Relaxed structures: YIr2P2

Films of YIr2P2 with (100) faces were cut to different thicknesses. Each has the bulk's composition, and bare surfaces. Indices refer to the conventional cell of the ordered crystal (P4/nmm). The in-plane lattice was held at the bulk's, and all atoms relaxed.

YIr2P2 (P4/nmm), relaxed in r2SCAN+D3(BJ)-ATM:
{"group": "P4/nmm", "origin": 2, "cell": {"a": 4.097, "c": 9.482}, "sites": [["Ir", "2a", 0.25, 0.75, 0], ["Ir", "2c", 0.25, 0.25, 0.3851], ["P", "2b", 0.25, 0.75, 0.5], ["P", "2c", 0.25, 0.25, 0.1406], ["Y", "2c", 0.25, 0.25, 0.7425]]}

The (100) surface of YIr2P2 (P4/nmm), 4.1 Å film, relaxed in r2SCAN:
10
Lattice="4.1088 0 0 0 9.505 0 0 0 15.0379" pbc="T T F"
P 0 4.71 6.263
P 2.054 8.22 6.449
Ir 2.054 5.819 6.565
Y 2.054 2.58 6.734
Ir 0 9.241 6.699
Ir 2.054 0.264 8.339
Y 0 6.925 8.304
Ir 0 3.686 8.473
P 0 1.285 8.589
P 2.054 4.795 8.775

The (100) surface of YIr2P2 (P4/nmm), 4.1 Å film, relaxed in PBEsol:
10
Lattice="4.0758 0 0 0 9.492 0 0 0 15.0379" pbc="T T F"
P 0 4.68 6.273
P 2.038 8.199 6.449
Ir 2.038 5.801 6.552
Ir 0 9.247 6.691
Y 2.038 2.572 6.751
Ir 2.038 0.245 8.347
Y 0 6.92 8.287
Ir 0 3.692 8.486
P 0 1.293 8.589
P 2.038 4.812 8.765

The (100) surface of YIr2P2 (P4/nmm), 4.1 Å film, relaxed in r2SCAN+D3(BJ)-ATM:
10
Lattice="4.0969 0 0 0 9.4821 0 0 0 15.0379" pbc="T T F"
P 0 4.692 6.261
P 2.048 8.201 6.447
Ir 2.048 5.806 6.563
Y 2.048 2.568 6.726
Ir 0 9.229 6.693
Ir 2.048 0.253 8.345
Y 0 6.914 8.312
Ir 0 3.677 8.475
P 0 1.281 8.591
P 2.048 4.79 8.777

The (100) surface of YIr2P2 (P4/nmm), 6.1 Å film, relaxed in r2SCAN:
15
Lattice="4.1088 0 0 0 9.505 0 0 0 17.0758" pbc="T T F"
P 0 4.685 6.263
P 2.054 8.38 6.382
Ir 2.054 5.831 6.531
Y 2.054 2.475 6.585
Ir 0 9.396 6.69
Ir 2.054 0.057 8.538
P 0 1.281 8.538
Ir 0 3.65 8.538
P 2.054 4.738 8.538
Y 0 6.994 8.538
Ir 0 9.396 10.386
Y 2.054 2.475 10.491
Ir 2.054 5.831 10.544
P 2.054 8.38 10.693
P 0 4.685 10.813

The (100) surface of YIr2P2 (P4/nmm), 6.1 Å film, relaxed in PBEsol:
15
Lattice="4.0758 0 0 0 9.492 0 0 0 17.0758" pbc="T T F"
P 0 4.683 6.286
P 2.038 8.328 6.393
Ir 2.038 5.849 6.543
Y 2.038 2.475 6.607
Ir 0 9.384 6.695
Ir 2.038 0.049 8.538
P 0 1.285 8.538
Ir 0 3.643 8.538
P 2.038 4.739 8.538
Y 0 6.994 8.538
Ir 0 9.384 10.38
Y 2.038 2.475 10.469
Ir 2.038 5.849 10.533
P 2.038 8.328 10.683
P 0 4.683 10.79

The (100) surface of YIr2P2 (P4/nmm), 6.1 Å film, relaxed in r2SCAN+D3(BJ)-ATM:
15
Lattice="4.0969 0 0 0 9.4821 0 0 0 17.0758" pbc="T T F"
P 0 4.672 6.264
P 2.048 8.352 6.382
Ir 2.048 5.824 6.533
Y 2.048 2.467 6.583
Ir 0 9.375 6.69
Ir 2.048 0.055 8.538
P 0 1.28 8.538
Ir 0 3.64 8.538
P 2.048 4.731 8.538
Y 0 6.979 8.538
Ir 0 9.375 10.386
Y 2.048 2.467 10.492
Ir 2.048 5.824 10.543
P 2.048 8.352 10.694
P 0 4.672 10.811

The (100) surface of YIr2P2 (P4/nmm), 8.2 Å film, relaxed in r2SCAN:
20
Lattice="4.1088 0 0 0 9.505 0 0 0 19.1137" pbc="T T F"
P 0 4.73 6.215
Ir 2.054 5.881 6.445
P 2.054 8.438 6.39
Y 2.054 2.455 6.613
Ir 0 9.414 6.742
Ir 0 3.691 8.48
P 2.054 4.802 8.456
Y 0 6.993 8.505
P 0 1.323 8.568
Ir 2.054 9.501 8.602
Ir 0 0.004 10.512
P 2.054 8.182 10.546
Y 2.054 2.512 10.609
Ir 2.054 5.814 10.633
P 0 4.703 10.657
Ir 2.054 0.091 12.372
Y 0 7.05 12.501
P 0 1.067 12.724
Ir 0 3.624 12.669
P 2.054 4.775 12.899

The (100) surface of YIr2P2 (P4/nmm), 8.2 Å film, relaxed in PBEsol:
20
Lattice="4.0758 0 0 0 9.492 0 0 0 19.1137" pbc="T T F"
P 0 4.735 6.251
P 2.038 8.383 6.414
Ir 2.038 5.904 6.468
Y 2.038 2.45 6.646
Ir 0 9.402 6.751
Ir 0 3.684 8.485
P 2.038 4.802 8.468
Y 0 6.993 8.522
P 0 1.329 8.574
Ir 2.038 9.481 8.606
Ir 0 0.011 10.508
P 2.038 8.163 10.539
Y 2.038 2.499 10.592
P 0 4.69 10.646
Ir 2.038 5.808 10.628
Ir 2.038 0.09 12.363
Y 0 7.042 12.468
Ir 0 3.588 12.645
P 0 1.109 12.699
P 2.038 4.757 12.863

The (100) surface of YIr2P2 (P4/nmm), 8.2 Å film, relaxed in r2SCAN+D3(BJ)-ATM:
20
Lattice="4.0969 0 0 0 9.4821 0 0 0 19.1137" pbc="T T F"
P 0 4.716 6.219
Ir 2.048 5.872 6.448
P 2.048 8.408 6.396
Y 2.048 2.445 6.614
Ir 0 9.392 6.744
Ir 0 3.682 8.482
P 2.048 4.793 8.458
Y 0 6.978 8.512
P 0 1.323 8.571
Ir 2.048 9.477 8.603
Ir 0 0.005 10.511
P 2.048 8.16 10.543
Y 2.048 2.504 10.602
Ir 2.048 5.8 10.632
P 0 4.689 10.655
Ir 2.048 0.09 12.37
Y 0 7.037 12.499
P 0 1.074 12.718
Ir 0 3.61 12.665
P 2.048 4.766 12.895
